Relaxed structures: P4/mmm TiAl(101) on Pnma InSbS3(001)

8 cells of TiAl(101) on 3 of InSbS3(001), with [1-3-1] along [100]; the film is strained by +1.2% and −4.6% in the plane and +0.8% along its normal. The learned potential PET-MAD placed the film on the substrate, for up to three pairs of terminations. DFT then relaxed up to 6 Å on each side of the interface, with the rest of the substrate held and the rest of the film rigid, and the same atoms of each slab alone.

The interface (40 Al, 18 In, 54 S, 18 Sb and 40 Ti atoms), relaxed in r2SCAN+rVV10:
170
Lattice="0 9.3148 0 -11.4809 0 0 0 0 44.8" pbc="T T F"
S -8.61 7.647 7
S -4.783 7.647 7
S -0.956 7.647 7
Sb -10.518 9.114 7.931
Sb -6.692 9.114 7.931
Sb -2.865 9.114 7.931
S -10.522 4.524 8.125
S -6.695 4.524 8.125
S -2.868 4.524 8.125
In -8.607 5.961 9.012
In -4.78 5.961 9.012
In -0.953 5.961 9.012
S -8.612 1.451 9.567
S -4.785 1.451 9.567
S -0.958 1.451 9.567
S -10.52 7.773 9.989
S -6.693 7.773 9.989
S -2.866 7.773 9.989
In -10.519 3.293 10.347
In -6.692 3.293 10.347
In -2.865 3.293 10.347
S -8.605 4.712 11.285
S -4.778 4.712 11.285
S -0.951 4.712 11.285
Sb -8.61 0.223 11.752
Sb -4.783 0.223 11.752
Sb -0.956 0.223 11.752
S -10.524 1.771 12.491
S -6.697 1.771 12.491
S -2.87 1.771 12.491
S -10.524 6.428 13.649
S -6.697 6.428 13.649
S -2.87 6.428 13.649
Sb -8.611 4.899 14.431
Sb -4.784 4.899 14.431
Sb -0.957 4.899 14.431
S -8.611 0.031 14.845
S -4.784 0.031 14.845
S -0.957 0.031 14.845
In -10.524 7.915 15.801
In -6.697 7.915 15.801
In -2.87 7.915 15.801
S -10.524 3.176 16.179
S -6.697 3.176 16.179
S -2.87 3.176 16.179
S -8.611 6.138 16.627
S -4.784 6.138 16.627
S -0.957 6.138 16.627
In -8.611 1.4 17.004
In -4.784 1.4 17.004
In -0.957 1.4 17.004
S -10.524 9.284 17.96
S -6.697 9.284 17.96
S -2.87 9.284 17.96
Sb -10.524 4.416 18.375
Sb -6.697 4.416 18.375
Sb -2.87 4.416 18.375
S -8.611 2.887 19.157
S -4.784 2.887 19.157
S -0.957 2.887 19.157
S -8.611 7.544 20.315
S -4.784 7.544 20.315
S -0.957 7.544 20.315
Sb -6.694 9.06 21.023
Sb -10.559 9.009 21.172
Sb -2.812 9.033 21.311
S -10.404 4.648 21.594
S -2.963 4.598 21.749
S -6.667 4.609 22.367
In -0.946 6.047 22.52
In -8.591 6.26 22.552
In -4.777 6.289 22.553
S -0.947 1.206 22.935
S -10.543 7.726 23.313
S -6.704 7.972 23.256
S -8.637 1.46 23.422
In -10.613 2.871 23.357
S -2.842 7.716 23.434
S -4.639 1.402 23.644
In -2.709 2.877 23.585
In -6.647 2.747 24.052
S -0.821 4.417 24.576
S -9.037 5.237 26.339
Sb -9.05 8.647 26.27
Sb -0.575 7.519 26.372
Sb -5.937 8.171 26.408
S -10.69 2.264 26.514
S -6.469 3.224 26.583
S -3.542 4.905 26.605
Ti -11.236 4.567 26.746
S -2.413 1.236 26.769
Al -7.932 4.189 28.283
Ti -5.053 4.161 28.308
Ti -6.53 1.741 28.418
Al -9.332 1.778 28.367
Ti -0.687 1.927 28.356
Al -2.117 4.174 28.378
Ti -9.45 6.439 28.351
Ti -3.537 6.501 28.365
Ti -2.041 8.841 28.425
Al -3.621 1.871 28.542
Al -6.385 6.502 28.534
Ti -7.881 8.71 28.609
Al -10.762 8.799 28.564
Al -0.675 6.309 28.706
Al -4.93 8.829 28.7
Ti -9.295 3.437 30.599
Ti -10.724 1.115 30.731
Al -6.431 3.45 30.695
Ti -3.495 3.473 30.71
Al -0.671 3.469 30.743
Ti -7.872 5.756 30.671
Al -4.998 5.79 30.724
Al -7.876 1.118 30.787
Ti -4.989 1.147 30.792
Al -2.104 1.132 30.752
Al -10.702 5.756 30.819
Ti -2.201 5.78 30.836
Al -9.327 8.067 30.796
Al -3.537 8.112 30.789
Ti -0.69 8.06 30.82
Ti -6.445 8.113 30.884
Ti -9.327 0.434 33.095
Al -6.457 0.434 33.095
Ti -3.587 0.434 33.095
Al -0.716 0.434 33.095
Al -10.762 2.763 33.095
Ti -7.892 2.763 33.095
Al -5.022 2.763 33.095
Ti -2.151 2.763 33.095
Al -9.327 5.092 33.095
Ti -6.457 5.092 33.095
Al -3.587 5.092 33.095
Ti -0.716 5.092 33.095
Ti -10.762 7.42 33.095
Al -7.892 7.42 33.095
Ti -5.022 7.42 33.095
Al -2.151 7.42 33.095
Al -9.328 2.062 35.423
Ti -6.463 2.054 35.396
Al -3.587 2.062 35.423
Ti -0.722 2.054 35.396
Ti -10.768 4.383 35.396
Al -7.893 4.391 35.423
Ti -5.027 4.383 35.396
Al -2.152 4.391 35.423
Ti -9.333 6.711 35.396
Al -6.457 6.719 35.423
Ti -3.592 6.711 35.396
Al -0.717 6.719 35.423
Al -10.763 9.048 35.423
Ti -7.898 9.04 35.396
Al -5.022 9.048 35.423
Ti -2.157 9.04 35.396
Ti -10.758 1.385 37.693
Ti -5.017 1.385 37.693
Ti -9.322 3.713 37.693
Ti -3.582 3.713 37.693
Ti -7.887 6.042 37.693
Ti -2.147 6.042 37.693
Ti -6.452 8.371 37.693
Ti -0.712 8.371 37.693
Al -7.913 1.372 37.82
Al -2.172 1.372 37.82
Al -6.478 3.701 37.82
Al -0.737 3.701 37.82
Al -10.783 6.03 37.82
Al -5.043 6.03 37.82
Al -9.348 8.358 37.82
Al -3.608 8.358 37.82

The strained slab of P4/mmm TiAl(101) alone (40 Al and 40 Ti atoms), relaxed in r2SCAN+rVV10:
80
Lattice="0 9.3148 0 -11.4809 0 0 0 0 23.04" pbc="T T F"
Al -9.274 1.811 6.801
Al -3.533 1.811 6.801
Al -7.839 4.14 6.801
Al -2.098 4.14 6.801
Al -6.403 6.468 6.8
Al -0.663 6.468 6.801
Al -10.709 8.797 6.8
Al -4.968 8.797 6.801
Ti -6.435 1.798 6.931
Ti -0.695 1.797 6.931
Ti -10.739 4.127 6.931
Ti -4.999 4.126 6.931
Ti -9.304 6.456 6.93
Ti -3.564 6.455 6.931
Ti -7.87 8.783 6.931
Ti -2.129 8.784 6.931
Ti -10.738 1.121 9.203
Al -7.879 1.118 9.188
Ti -4.997 1.121 9.203
Al -2.138 1.118 9.188
Ti -9.302 3.45 9.203
Al -6.444 3.447 9.188
Ti -3.562 3.45 9.203
Al -0.703 3.447 9.188
Al -10.749 5.776 9.188
Ti -7.867 5.779 9.203
Al -5.008 5.775 9.188
Ti -2.127 5.778 9.203
Al -9.314 8.104 9.188
Ti -6.433 8.107 9.203
Al -3.573 8.104 9.188
Ti -0.692 8.107 9.203
Ti -9.324 0.426 11.517
Al -6.453 0.426 11.517
Ti -3.583 0.426 11.517
Al -0.713 0.426 11.517
Al -10.759 2.754 11.517
Ti -7.888 2.754 11.517
Al -5.018 2.754 11.517
Ti -2.148 2.754 11.517
Al -9.324 5.083 11.517
Ti -6.453 5.083 11.517
Al -3.583 5.083 11.517
Ti -0.713 5.083 11.517
Ti -10.759 7.412 11.517
Al -7.888 7.412 11.517
Ti -5.018 7.412 11.517
Al -2.148 7.412 11.517
Ti -6.459 2.045 13.818
Ti -0.719 2.045 13.818
Al -9.324 2.053 13.845
Al -3.584 2.053 13.845
Ti -10.764 4.374 13.818
Al -7.889 4.382 13.845
Ti -5.024 4.374 13.818
Al -2.149 4.382 13.845
Ti -9.329 6.703 13.818
Al -6.454 6.711 13.845
Ti -3.589 6.703 13.818
Al -0.714 6.711 13.845
Al -10.759 9.039 13.845
Ti -7.894 9.031 13.818
Al -5.019 9.039 13.845
Ti -2.154 9.031 13.818
Ti -10.754 1.376 16.115
Ti -5.014 1.376 16.115
Ti -9.319 3.705 16.115
Ti -3.579 3.705 16.115
Ti -7.884 6.033 16.115
Ti -2.144 6.033 16.115
Ti -6.449 8.362 16.115
Ti -0.709 8.362 16.115
Al -7.91 1.363 16.242
Al -2.169 1.363 16.242
Al -6.474 3.692 16.242
Al -0.734 3.692 16.242
Al -10.78 6.021 16.242
Al -5.039 6.021 16.242
Al -9.345 8.35 16.242
Al -3.604 8.35 16.242
